Relaxed structures from a DFT study of an O vacancy in a stack of amorphous HfO2 between TaN(001) electrodes

They can include metastable forms and reference structures, such as a clean host or a free molecule. Learned potentials proposed many of the starting structures, and made any amorphous part.

A periodic cell (Hf57N65O113Ta65), relaxed in r2SCAN:
300
Lattice="11.2093 0 0 0 11.2093 0 0.0931 0.4669 27.5963" pbc="T T T"
Ta 7.044 1.597 0.023
N 10.971 4.519 0.031
Ta 8.222 8.523 0.038
Ta 2.977 0.721 0.141
Ta 4.7 3.131 0.131
Ta 6.342 5.623 0.063
N 8.414 6.271 0.056
Ta 10.522 6.928 0.057
N 5.783 8.036 0.134
Ta 0.993 9.315 0.064
Ta 9.771 10.889 0.058
N 0.705 0.25 0.182
N 9.299 1.939 0.197
Ta 0.338 2.371 0.211
Ta 1.956 4.806 0.156
Ta 3.557 7.518 0.201
N 3.278 9.75 0.248
Ta 5.372 10.408 0.172
N 7.586 10.633 0.172
Ta 1.58 7.196 2.028
Ta 2.317 2.919 2.127
N 8.877 4.204 2.081
Ta 3.962 5.474 2.075
N 7.945 8.324 2.058
Ta 4.974 1.139 2.178
Ta 6.714 3.677 2.156
N 6.184 5.84 2.181
N 10.599 6.72 2.242
Ta 10.124 8.904 2.189
N 9.655 11.2 2.218
N 2.702 0.792 2.266
Ta 9.158 2.125 2.31
N 0.182 2.323 2.329
N 4.508 3.317 2.308
Ta 8.387 6.242 2.257
N 1.2 9.252 2.291
N 5.536 10.169 2.259
Ta 0.582 0.089 2.397
N 7.131 1.466 2.419
N 1.837 5.072 2.422
N 3.688 7.673 2.415
Ta 5.848 8.001 2.435
Ta 3.346 9.877 2.444
Ta 7.668 10.471 2.378
Ta 10.947 4.54 2.452
N 4.179 5.333 4.31
Ta 7.958 8.482 4.289
Ta 2.836 0.556 4.415
N 4.929 1.151 4.415
Ta 0.147 2.585 4.428
N 6.727 3.803 4.364
Ta 8.936 4.143 4.372
Ta 6.248 6.004 4.384
Ta 10.504 6.623 4.428
N 1.505 7.213 4.377
Ta 5.347 10.205 4.448
Ta 9.834 10.936 4.423
N 9.254 1.875 4.515
N 2.365 2.875 4.483
Ta 1.039 9.434 4.503
N 0.688 0.451 4.581
Ta 2.058 5.11 4.614
N 8.385 6.306 4.595
Ta 3.759 7.475 4.577
N 10.136 8.77 4.566
N 7.565 10.644 4.638
Ta 7.069 1.588 4.684
Ta 4.629 3.263 4.651
N 11.103 4.645 4.731
N 5.822 8.134 4.724
N 3.216 9.601 4.658
N 8.009 8.398 6.355
N 2.93 0.824 6.583
N 0.135 2.331 6.622
N 8.765 4.27 6.586
Ta 4.007 5.569 6.629
N 6.251 5.799 6.629
N 0.966 9.163 6.617
Ta 5.065 1.264 6.702
Ta 9.186 2.099 6.703
Ta 6.713 3.608 6.669
N 1.855 4.869 6.694
N 10.626 6.707 6.662
Ta 1.627 7.05 6.684
N 5.361 10.249 6.698
N 9.739 11.048 6.665
Ta 0.79 0.192 6.78
N 7.229 1.288 6.81
N 4.408 3.421 6.757
N 3.693 7.787 6.751
Ta 3.096 9.893 6.798
Ta 2.249 2.787 6.932
Ta 5.933 8.038 6.885
Ta 10.896 4.514 6.983
Ta 8.389 6.407 6.994
Ta 10.019 8.835 6.981
Ta 7.601 10.367 7.038
Ta 2.78 0.748 8.834
Ta 4.694 3.221 8.83
Ta 1.981 5.177 8.816
N 4.129 5.463 8.844
N 1.602 7.239 8.83
Ta 0.998 9.304 8.806
N 4.945 1.028 8.904
Ta 7.01 1.71 8.881
N 9.269 1.955 8.864
Ta 0.228 2.511 8.872
N 6.782 3.824 8.864
Ta 9.004 4.117 8.935
Ta 6.261 5.994 8.882
Ta 10.544 6.815 8.929
Ta 3.943 7.647 8.889
Ta 5.447 10.032 8.921
Ta 9.81 11.04 8.865
N 0.653 0.333 8.996
N 3.205 9.755 9.003
N 2.464 2.96 9.15
N 11.131 4.713 9.248
Ta 8.005 8.471 9.249
N 7.584 10.705 9.194
N 8.441 6.274 9.287
N 10.104 8.922 9.336
N 5.96 8.029 9.697
O 6.835 1.45 10.893
O 2.006 5.18 10.926
O 1.128 9.268 10.851
O 3.033 0.776 10.98
O 0.311 2.544 11
O 9.16 4.133 10.984
O 6.363 5.76 11.023
O 3.681 7.718 10.994
O 9.743 11.219 11.04
O 4.631 3.116 11.076
O 10.47 6.833 11.09
O 5.06 10.159 11.053
Hf 7.785 10.834 11.334
Hf 2.433 2.994 11.375
Hf 8.367 5.937 11.525
Hf 3.001 9.772 11.477
Hf 11.148 4.677 11.642
Hf 10.489 8.98 11.589
Hf 5.022 1.047 11.796
Hf 5.749 7.683 11.775
Hf 2.795 6.4 12.473
Hf 10.85 1.307 12.558
Hf 5.361 4.227 12.83
O 4.736 6.18 12.819
O 0.078 10.53 12.816
O 7.533 7.343 12.871
O 6.443 11.217 12.851
O 3.193 4.276 13.031
O 2.463 8.354 12.973
O 1.779 1.86 13.087
O 7.343 4.313 13.103
O 9.664 5.458 13.119
O 8.946 1.687 13.261
O 0.99 5.733 13.295
O 3.382 10.722 13.275
O 8.683 10.045 13.357
O 4.972 2.226 13.483
O 10.824 3.322 13.453
O 10.589 8.18 13.544
O 5.342 8.61 13.671
Hf 1.564 3.765 14.107
Hf 8.92 3.699 14.159
Hf 7.64 0.495 14.358
Hf 7.327 8.446 14.546
Hf 10.809 6.472 14.616
Hf 3.544 8.865 14.605
Hf 10.502 9.967 14.637
Hf 2.362 0.657 14.739
O 0.107 0.875 14.667
O 5.334 4.347 15.014
O 3.057 6.922 15.029
O 1.65 9.903 15.141
O 7.05 2.144 15.288
O 2.826 2.708 15.365
O 6.626 10.178 15.392
O 4.229 0.451 15.585
O 9.379 5.327 15.593
Hf 4.888 2.419 15.682
O 0.793 4.958 15.749
O 6.755 7.074 15.792
O 9.055 8.784 15.762
O 9.035 11.446 15.823
O 0.585 7.56 16.041
O 9.476 2.808 16.058
Hf 6.03 5.462 16.532
Hf 10.864 1.284 16.595
Hf 2.212 6.158 16.704
O 3.663 9.291 16.692
O 10.938 10.373 16.718
O 1.714 0.929 16.892
Hf 5.489 10.575 17.035
Hf 1.302 9.178 17.1
O 4.168 5.688 17.192
O 5.798 1.393 17.269
Hf 7.861 1.824 17.316
O 7.07 3.868 17.278
Hf 10.151 4.499 17.304
O 0.352 3.031 17.509
Hf 9.096 9.842 17.577
O 4.136 3.04 17.885
O 7.457 10.949 17.872
O 2.276 7.593 18.05
Hf 2.125 2.447 18.213
O 5.667 8.871 18.274
O 8.835 5.551 18.487
O 0.065 5.889 18.459
O 10.859 8.636 18.53
O 9.202 3.071 18.644
O 2.292 4.693 18.567
O 6.207 5.79 18.738
O 8.248 8.296 18.684
O 4.354 11.044 18.718
Hf 3.723 8.94 18.887
O 1.923 9.986 18.914
Hf 4.252 5.066 19.231
Hf 4.97 1.623 19.292
O 6.931 2.259 19.343
Hf 7.488 4.259 19.352
Hf 9.739 7.135 19.41
O 0.803 1.484 19.564
O 4.231 7.108 19.609
Hf 6.466 7.7 19.736
Hf 10.011 1.494 19.775
O 3.107 2.183 20.074
Hf 1.284 5.644 20.124
O 10.257 10.681 20.067
Hf 0.739 9.598 20.435
O 5.427 3.928 20.596
O 8.433 0.761 20.793
O 8.024 6.692 20.802
O 1.667 7.66 20.839
O 0.756 3.898 20.918
O 3.187 5.356 21.03
O 10.635 5.996 21.035
O 4.198 9.22 20.958
O 7.051 9.293 20.987
O 5.519 0.846 21.089
O 8.342 3.637 21.102
O 10.229 8.53 21.12
Hf 1.557 1.948 21.492
O 5.624 6.867 21.525
Hf 8.828 10.155 21.617
O 10.644 2.03 21.749
O 1.595 10.928 21.735
Hf 7.151 1.908 21.785
Hf 3.56 7.407 21.837
Hf 10.1 4.159 21.989
Hf 5.572 10.252 22.139
Hf 4.571 4.243 22.546
Hf 7.229 6.877 22.719
O 2.881 3.059 22.76
Hf 10.444 7.3 22.764
O 7.182 11.26 22.865
O 9.872 11.026 23.135
O 9.173 5.743 23.155
O 8.693 8.442 23.172
O 5.838 2.588 23.262
O 6.478 5.049 23.345
O 2.634 8.651 23.305
O 8.681 2.667 23.389
O 3.896 6.018 23.372
O 5.908 8.553 23.442
O 4.195 11.131 23.407
O 1.201 1.33 23.624
O 11.178 3.744 23.609
O 0.785 6.359 23.62
Hf 2.289 10.671 23.78
O 11.204 8.86 23.895
Hf 10.372 1.663 23.998
Hf 7.391 3.741 24.693
Hf 2.256 2.913 24.781
Hf 9.555 9.749 24.797
Hf 5.223 1.216 24.885
O 4.212 3.755 24.857
Hf 1.502 7.855 25.017
Hf 11.071 5.027 25.235
O 3.059 1.178 25.366
Hf 4.2 5.761 25.4
O 7.103 1.877 25.486
Hf 5.825 8.604 25.47
O 9.838 0.48 25.574
O 9.114 4.427 25.561
O 2.008 5.179 25.57
O 6.114 6.558 25.551
O 3.712 7.816 25.604
O 7.826 9.001 25.623
O 1.664 9.873 25.551
O 0.381 2.852 25.733
O 10.759 6.977 25.655
O 5.493 10.583 25.677
N 6.647 4.142 26.674
N 10.332 9.378 26.711
N 5.022 1.649 26.911
N 1.595 7.521 27.334
N 2.612 3.242 27.405
N 4.22 5.773 27.504
Ta 8.691 4.473 27.59

A periodic cell (Hf57N65O113Ta65), relaxed in r2SCAN:
300
Lattice="11.2093 0 0 0 11.2093 0 0.0931 0.4669 27.5963" pbc="T T T"
Ta 7.046 1.599 0.023
N 10.974 4.52 0.026
N 8.417 6.271 0.05
Ta 8.222 8.527 0.039
Ta 2.977 0.729 0.137
Ta 4.703 3.134 0.141
Ta 6.347 5.623 0.063
Ta 10.521 6.929 0.058
N 5.786 8.039 0.134
Ta 0.995 9.32 0.065
Ta 9.771 10.894 0.059
N 0.708 0.251 0.18
N 9.303 1.939 0.199
Ta 0.345 2.373 0.212
Ta 1.957 4.809 0.155
Ta 3.557 7.518 0.2
N 3.28 9.753 0.245
Ta 5.371 10.412 0.17
N 7.587 10.637 0.171
Ta 1.588 7.191 2.032
Ta 2.325 2.919 2.127
N 8.885 4.202 2.076
Ta 3.965 5.475 2.076
N 7.953 8.323 2.059
Ta 4.974 1.139 2.177
Ta 6.721 3.679 2.161
N 6.185 5.842 2.182
Ta 8.388 6.238 2.249
N 10.6 6.72 2.236
Ta 10.128 8.905 2.182
N 9.657 11.197 2.221
N 2.705 0.793 2.268
Ta 9.163 2.124 2.313
N 0.189 2.326 2.331
N 4.514 3.319 2.312
N 1.205 9.253 2.28
N 5.536 10.17 2.255
Ta 0.587 0.093 2.396
N 7.132 1.468 2.42
N 1.84 5.066 2.423
N 3.694 7.675 2.409
Ta 5.853 8.002 2.435
Ta 3.348 9.882 2.44
Ta 7.665 10.472 2.376
Ta 10.95 4.543 2.455
N 4.177 5.331 4.313
Ta 7.954 8.483 4.284
Ta 2.835 0.556 4.419
N 4.93 1.148 4.412
Ta 0.152 2.58 4.429
N 6.73 3.804 4.37
Ta 8.94 4.142 4.37
Ta 6.247 6.003 4.387
Ta 10.512 6.62 4.425
N 1.512 7.216 4.362
Ta 5.358 10.205 4.446
Ta 9.84 10.938 4.424
N 9.257 1.875 4.52
N 2.369 2.872 4.488
N 10.135 8.771 4.537
Ta 1.045 9.431 4.49
N 0.691 0.449 4.589
Ta 2.057 5.109 4.618
N 8.388 6.306 4.585
Ta 3.769 7.476 4.569
N 3.223 9.599 4.647
N 7.571 10.646 4.64
Ta 7.07 1.586 4.686
Ta 4.632 3.26 4.655
N 11.106 4.638 4.731
N 5.825 8.133 4.728
N 8.01 8.4 6.349
N 2.933 0.818 6.592
N 0.143 2.333 6.634
N 8.773 4.267 6.586
Ta 4.013 5.564 6.631
N 6.257 5.796 6.628
N 10.633 6.711 6.644
N 0.962 9.157 6.592
Ta 5.069 1.261 6.697
Ta 9.191 2.095 6.708
Ta 6.723 3.603 6.675
N 1.862 4.869 6.707
Ta 1.637 7.046 6.667
N 3.702 7.782 6.746
N 5.364 10.247 6.694
N 9.743 11.048 6.663
Ta 0.793 0.189 6.788
N 7.233 1.291 6.818
N 4.416 3.417 6.767
Ta 3.101 9.886 6.783
Ta 2.259 2.785 6.947
Ta 5.936 8.037 6.89
Ta 10.904 4.518 6.982
Ta 8.397 6.407 6.979
Ta 10.015 8.838 6.972
Ta 7.602 10.371 7.037
Ta 2.787 0.758 8.847
Ta 4.693 3.217 8.843
Ta 1.981 5.168 8.832
N 1.607 7.231 8.805
Ta 1.038 9.319 8.771
N 4.947 1.027 8.891
Ta 7.006 1.703 8.892
N 9.273 1.956 8.869
Ta 0.239 2.506 8.887
N 6.787 3.818 8.865
Ta 9.013 4.119 8.937
N 4.128 5.459 8.85
Ta 6.254 5.992 8.879
Ta 10.547 6.774 8.908
Ta 3.945 7.642 8.892
Ta 5.46 10.036 8.916
Ta 9.821 11.041 8.862
N 0.665 0.338 9.015
N 3.234 9.762 8.992
N 2.471 2.961 9.177
Ta 8.014 8.468 9.238
N 7.599 10.7 9.204
N 11.139 4.689 9.251
N 8.435 6.265 9.265
N 10.137 8.9 9.276
N 5.971 8.036 9.686
O 1.192 9.224 10.801
O 6.814 1.426 10.909
O 3.047 0.775 10.992
O 0.319 2.548 11.022
O 9.166 4.135 10.988
O 2.001 5.18 10.952
O 6.363 5.768 11.003
O 10.464 6.798 11.041
O 3.68 7.717 10.988
O 9.741 11.21 11.044
O 4.628 3.1 11.106
O 5.096 10.158 11.069
Hf 7.786 10.834 11.348
Hf 2.429 3.002 11.414
Hf 8.366 5.939 11.501
Hf 10.55 8.975 11.485
Hf 3.026 9.78 11.476
Hf 11.148 4.69 11.683
Hf 5.733 7.68 11.768
Hf 5.018 1.027 11.865
Hf 2.761 6.411 12.528
Hf 10.849 1.29 12.567
O 0.175 10.528 12.735
Hf 5.336 4.223 12.845
O 4.722 6.169 12.803
O 7.526 7.331 12.84
O 6.489 11.224 12.919
O 2.52 8.391 12.976
O 1.767 1.871 13.125
O 3.172 4.274 13.081
O 7.318 4.298 13.089
O 9.641 5.48 13.128
O 8.953 1.667 13.285
O 0.967 5.735 13.342
O 10.899 8.133 13.309
O 3.434 10.757 13.272
O 8.798 10.065 13.437
O 4.917 2.222 13.52
O 10.806 3.322 13.47
O 5.365 8.61 13.655
Hf 1.523 3.793 14.145
Hf 8.892 3.699 14.156
Hf 7.723 0.449 14.421
Hf 7.407 8.372 14.548
Hf 10.686 9.762 14.513
O 0.06 0.797 14.65
Hf 3.604 8.871 14.603
Hf 2.377 0.66 14.741
Hf 10.648 6.578 14.663
O 5.322 4.34 15.025
O 3.088 6.911 14.99
O 1.673 9.91 15.114
O 7.039 2.127 15.27
O 9.337 8.205 15.252
O 2.772 2.691 15.454
O 6.745 10.088 15.47
O 4.246 0.437 15.598
O 9.288 5.274 15.597
Hf 4.894 2.41 15.695
O 0.696 5.016 15.791
O 6.726 7.076 15.815
O 9.473 2.792 16.048
O 0.657 7.631 15.99
O 8.909 0.293 16.096
Hf 6.007 5.46 16.54
Hf 10.824 1.24 16.55
O 10.807 10.251 16.648
Hf 2.191 6.207 16.663
O 3.692 9.297 16.688
O 1.657 0.799 16.895
Hf 1.315 9.25 17.107
Hf 5.539 10.548 17.054
O 4.144 5.695 17.194
O 5.815 1.381 17.27
Hf 7.846 1.832 17.33
O 7.032 3.855 17.301
Hf 10.174 4.496 17.261
O 0.359 2.983 17.444
O 4.14 3.02 17.872
O 2.277 7.63 18.02
Hf 9.229 10.135 18.013
O 7.424 10.976 18.061
Hf 2.128 2.402 18.153
O 5.678 8.849 18.279
O 8.831 5.571 18.447
O 11.27 5.895 18.452
O 9.21 3.093 18.616
O 2.278 4.67 18.565
O 10.948 8.624 18.596
O 6.195 5.799 18.74
O 8.299 8.385 18.746
O 4.37 11.031 18.71
Hf 3.73 8.936 18.882
O 1.947 10.009 18.931
Hf 4.232 5.062 19.226
Hf 4.974 1.61 19.286
Hf 7.494 4.285 19.343
O 6.935 2.272 19.388
Hf 9.739 7.127 19.402
O 0.781 1.488 19.549
O 4.209 7.101 19.614
Hf 6.481 7.701 19.74
Hf 10.005 1.582 19.784
O 10.153 10.662 19.901
O 3.093 2.154 20.034
Hf 1.275 5.632 20.111
Hf 0.729 9.56 20.413
O 5.416 3.937 20.603
O 8.479 0.786 20.846
O 8.025 6.668 20.789
O 1.659 7.678 20.826
O 0.722 3.894 20.899
O 3.168 5.355 21.03
O 10.636 6.018 21.036
O 4.194 9.22 20.956
O 7.037 9.284 21.009
O 5.511 0.842 21.089
O 8.385 3.627 21.072
O 10.214 8.571 21.141
Hf 1.556 1.926 21.475
O 5.628 6.879 21.518
Hf 8.787 10.162 21.654
O 1.553 10.922 21.716
Hf 7.139 1.924 21.758
O 10.663 2.016 21.772
Hf 3.559 7.403 21.83
Hf 10.106 4.172 22.008
Hf 5.549 10.25 22.149
Hf 4.56 4.238 22.552
O 2.871 3.046 22.732
Hf 7.222 6.876 22.724
Hf 10.444 7.313 22.77
O 7.178 11.249 22.853
O 9.875 11.021 23.138
O 9.176 5.751 23.154
O 8.684 8.441 23.184
O 5.847 2.585 23.259
O 6.484 5.048 23.337
O 2.63 8.647 23.295
O 8.694 2.687 23.381
O 3.903 6.022 23.366
O 5.9 8.552 23.446
O 4.174 11.136 23.405
O 1.204 1.319 23.624
O 11.204 3.747 23.614
O 0.785 6.364 23.613
Hf 2.27 10.657 23.773
O 11.21 8.867 23.901
Hf 10.377 1.666 23.997
Hf 7.392 3.738 24.691
Hf 2.249 2.91 24.762
O 4.198 3.764 24.813
Hf 9.558 9.752 24.811
Hf 5.219 1.219 24.888
Hf 1.506 7.847 25.018
Hf 11.074 5.028 25.244
O 3.058 1.191 25.372
Hf 4.201 5.761 25.402
O 7.105 1.876 25.482
O 6.117 6.559 25.545
Hf 5.825 8.604 25.477
O 1.672 9.87 25.549
O 9.836 0.484 25.573
O 9.117 4.425 25.558
O 2.01 5.195 25.569
O 3.712 7.814 25.6
O 7.825 9.008 25.625
O 0.385 2.848 25.734
O 10.761 6.979 25.651
O 5.49 10.586 25.671
N 6.643 4.144 26.67
N 10.337 9.38 26.714
N 5.025 1.658 26.911
N 1.594 7.526 27.335
N 2.618 3.252 27.404
N 4.224 5.779 27.506
Ta 8.693 4.471 27.587

A periodic cell (Hf57N65O113Ta65), relaxed in HSE06:
300
Lattice="11.2093 0 0 0 11.2093 0 0.0931 0.4669 27.5963" pbc="T T T"
Ta 7.042 1.592 0.035
Ta 8.599 4.003 0.021
Ta 4.705 3.135 0.148
N 10.988 4.504 0.058
Ta 6.345 5.614 0.082
N 8.422 6.265 0.075
Ta 10.534 6.926 0.089
N 5.786 8.043 0.144
Ta 8.225 8.523 0.055
Ta 0.995 9.319 0.091
Ta 9.779 10.889 0.082
N 0.712 0.257 0.201
Ta 3.003 0.726 0.153
N 9.303 1.927 0.218
Ta 0.349 2.368 0.238
Ta 1.979 4.818 0.187
Ta 3.565 7.509 0.232
Ta 5.381 10.402 0.196
N 7.599 10.626 0.19
N 3.278 9.768 0.264
Ta 2.306 2.929 2.14
N 8.893 4.192 2.1
Ta 3.968 5.48 2.085
Ta 1.586 7.22 2.069
N 7.96 8.311 2.07
Ta 4.991 1.154 2.179
Ta 6.726 3.676 2.186
N 6.183 5.836 2.183
Ta 10.118 8.893 2.176
N 2.731 0.813 2.255
Ta 9.151 2.117 2.314
N 0.171 2.333 2.344
N 4.512 3.324 2.306
Ta 8.376 6.225 2.262
N 10.596 6.714 2.266
N 1.179 9.262 2.329
N 5.516 10.172 2.284
N 9.669 11.149 2.261
Ta 0.617 0.107 2.42
N 7.138 1.466 2.418
N 1.846 5.094 2.436
N 3.704 7.683 2.429
Ta 5.872 7.991 2.442
Ta 7.641 10.463 2.397
Ta 10.962 4.545 2.467
Ta 3.338 9.89 2.454
N 4.189 5.345 4.319
Ta 7.961 8.509 4.284
Ta 2.884 0.569 4.391
N 4.947 1.171 4.396
Ta 0.172 2.596 4.437
N 6.735 3.8 4.378
Ta 8.957 4.151 4.378
Ta 6.255 6.015 4.375
Ta 10.515 6.613 4.438
N 1.515 7.216 4.407
N 9.267 1.893 4.505
N 2.377 2.892 4.487
N 10.133 8.785 4.519
Ta 1.019 9.451 4.536
Ta 5.358 10.229 4.468
Ta 9.889 10.967 4.463
N 0.747 0.475 4.574
Ta 4.623 3.272 4.65
Ta 2.071 5.121 4.614
N 8.394 6.322 4.578
Ta 3.777 7.482 4.58
N 3.21 9.619 4.649
N 7.594 10.656 4.642
Ta 7.07 1.578 4.678
N 11.119 4.65 4.728
N 5.821 8.148 4.7
N 8.014 8.419 6.337
N 2.948 0.824 6.56
N 0.148 2.334 6.616
N 8.771 4.268 6.595
Ta 4.01 5.582 6.618
N 6.266 5.816 6.63
N 0.97 9.18 6.636
Ta 0.822 0.211 6.749
Ta 5.071 1.266 6.668
Ta 9.202 2.102 6.684
Ta 6.722 3.607 6.653
N 1.868 4.87 6.685
N 10.643 6.718 6.661
Ta 1.635 7.052 6.697
N 3.7 7.799 6.739
N 5.376 10.253 6.701
N 9.757 11.062 6.666
N 7.239 1.327 6.807
N 4.434 3.429 6.755
Ta 3.106 9.905 6.788
Ta 2.276 2.779 6.897
Ta 5.95 8.047 6.856
Ta 10.912 4.503 6.968
Ta 8.411 6.427 6.956
Ta 10.017 8.853 6.957
Ta 7.616 10.393 7.014
Ta 2.801 0.75 8.805
N 9.268 1.967 8.845
Ta 0.22 2.521 8.846
Ta 4.705 3.235 8.809
N 6.795 3.827 8.839
Ta 1.994 5.198 8.79
N 4.141 5.479 8.835
N 1.616 7.246 8.837
Ta 1.015 9.286 8.794
Ta 9.794 11.049 8.842
N 0.653 0.315 8.94
N 4.952 1.047 8.872
Ta 7.007 1.721 8.868
Ta 9.031 4.128 8.91
Ta 6.267 6.016 8.861
Ta 10.545 6.834 8.9
Ta 3.965 7.66 8.87
Ta 5.471 10.028 8.903
N 3.219 9.759 8.983
N 2.456 2.964 9.107
N 11.145 4.73 9.211
N 8.45 6.265 9.225
Ta 8.014 8.473 9.212
N 7.587 10.712 9.171
N 10.115 8.941 9.294
N 5.967 8.04 9.703
O 1.13 9.287 10.838
O 6.843 1.452 10.867
O 2.01 5.17 10.893
O 3.042 0.782 10.955
O 0.301 2.542 10.97
O 9.167 4.16 10.958
O 6.403 5.775 10.992
O 3.695 7.723 10.97
O 5.062 10.188 11.021
O 9.739 11.218 11.018
O 4.632 3.113 11.056
O 10.47 6.845 11.059
Hf 2.428 2.985 11.339
Hf 7.782 10.834 11.306
Hf 8.402 5.977 11.481
Hf 3.014 9.767 11.454
Hf 11.159 4.67 11.613
Hf 10.488 8.992 11.567
Hf 5.025 1.054 11.763
Hf 5.759 7.654 11.762
Hf 2.802 6.383 12.425
Hf 10.847 1.314 12.544
Hf 5.361 4.198 12.846
O 4.737 6.153 12.781
O 0.05 10.534 12.805
O 6.449 11.227 12.818
O 7.539 7.338 12.855
O 2.482 8.334 12.948
O 3.193 4.266 12.994
O 1.764 1.849 13.054
O 7.335 4.284 13.122
O 9.671 5.462 13.095
O 8.946 1.688 13.262
O 1.002 5.73 13.26
O 8.667 10.036 13.339
O 3.366 10.709 13.257
O 10.826 3.324 13.424
O 4.971 2.213 13.465
O 10.59 8.181 13.524
O 5.34 8.591 13.648
Hf 8.933 3.709 14.14
Hf 1.567 3.756 14.068
Hf 7.631 0.482 14.343
Hf 7.312 8.43 14.532
Hf 10.83 6.467 14.59
Hf 3.536 8.863 14.588
Hf 10.481 9.967 14.619
Hf 2.348 0.651 14.719
O 0.116 0.876 14.655
O 5.314 4.324 15.021
O 3.063 6.934 15.043
O 1.654 9.893 15.138
O 7.01 2.089 15.313
O 2.82 2.679 15.315
O 6.61 10.163 15.374
O 4.214 0.434 15.575
O 9.412 5.318 15.575
Hf 4.867 2.393 15.685
O 0.826 4.959 15.713
O 9.042 8.773 15.743
O 6.742 7.049 15.77
O 9.048 11.424 15.782
O 0.58 7.549 16.038
O 9.445 2.803 16.053
Hf 6.012 5.452 16.533
Hf 10.846 1.278 16.578
Hf 2.214 6.158 16.69
O 3.659 9.287 16.692
O 10.928 10.36 16.695
O 1.688 0.944 16.888
Hf 5.473 10.564 17.027
Hf 1.291 9.171 17.096
O 4.154 5.663 17.203
O 5.765 1.378 17.286
Hf 7.829 1.814 17.322
O 7.052 3.864 17.279
Hf 10.126 4.489 17.309
O 0.328 3.033 17.495
Hf 9.083 9.824 17.547
O 7.448 10.94 17.827
O 4.094 3.007 17.881
O 2.269 7.592 18.041
Hf 2.093 2.447 18.231
O 5.658 8.861 18.275
O 8.816 5.545 18.492
O 11.249 5.878 18.48
O 10.836 8.655 18.54
O 9.178 3.063 18.639
O 2.277 4.685 18.594
O 6.192 5.78 18.742
O 8.242 8.294 18.681
O 4.355 11.022 18.726
Hf 3.715 8.934 18.882
O 1.913 9.972 18.916
Hf 4.237 5.073 19.247
Hf 4.947 1.609 19.297
O 6.906 2.255 19.335
Hf 7.473 4.245 19.353
Hf 9.724 7.131 19.42
O 0.775 1.511 19.583
O 4.223 7.107 19.616
Hf 6.462 7.699 19.738
Hf 9.985 1.492 19.793
O 3.087 2.161 20.083
Hf 1.265 5.633 20.143
O 10.278 10.7 20.147
Hf 0.736 9.593 20.444
O 5.406 3.93 20.603
O 8.404 0.743 20.789
O 8.017 6.7 20.803
O 1.659 7.647 20.848
O 0.738 3.897 20.955
O 3.175 5.361 21.044
O 4.188 9.21 20.967
O 7.047 9.287 20.999
O 5.511 0.843 21.1
O 8.341 3.611 21.096
O 10.618 5.989 21.051
O 10.229 8.524 21.131
Hf 1.541 1.946 21.508
O 5.619 6.87 21.528
Hf 8.826 10.152 21.64
Hf 7.143 1.891 21.807
O 10.629 2.023 21.772
Hf 3.552 7.4 21.841
O 1.598 10.922 21.755
Hf 10.081 4.152 22.016
Hf 5.565 10.241 22.138
Hf 4.562 4.239 22.572
Hf 7.218 6.88 22.724
O 2.87 3.052 22.776
Hf 10.43 7.294 22.776
O 7.169 11.258 22.873
O 9.145 5.749 23.156
O 8.69 8.441 23.182
O 9.848 11.026 23.17
O 5.835 2.587 23.281
O 2.613 8.64 23.323
O 8.676 2.675 23.403
O 6.469 5.053 23.364
O 3.894 6.02 23.383
O 4.203 11.105 23.433
O 5.914 8.547 23.459
O 1.195 1.325 23.648
O 11.153 3.738 23.64
O 0.752 6.347 23.653
Hf 2.291 10.658 23.793
O 11.188 8.844 23.919
Hf 10.368 1.661 24.018
Hf 7.39 3.748 24.714
Hf 2.264 2.904 24.797
Hf 9.558 9.744 24.826
Hf 5.238 1.196 24.903
O 4.196 3.779 24.854
Hf 1.486 7.851 25.044
Hf 11.078 5.02 25.272
O 3.076 1.179 25.373
Hf 4.184 5.777 25.416
O 7.11 1.88 25.502
Hf 5.828 8.599 25.49
O 9.858 0.472 25.601
O 9.114 4.43 25.589
O 2.012 5.211 25.6
O 6.105 6.558 25.582
O 3.714 7.824 25.626
O 7.833 8.994 25.645
O 1.656 9.864 25.566
O 10.774 6.972 25.7
O 5.507 10.577 25.71
O 0.401 2.867 25.758
N 6.652 4.138 26.693
N 10.332 9.374 26.741
N 5.032 1.648 26.919
N 2.61 3.245 27.433
N 1.603 7.525 27.381
N 4.229 5.77 27.521
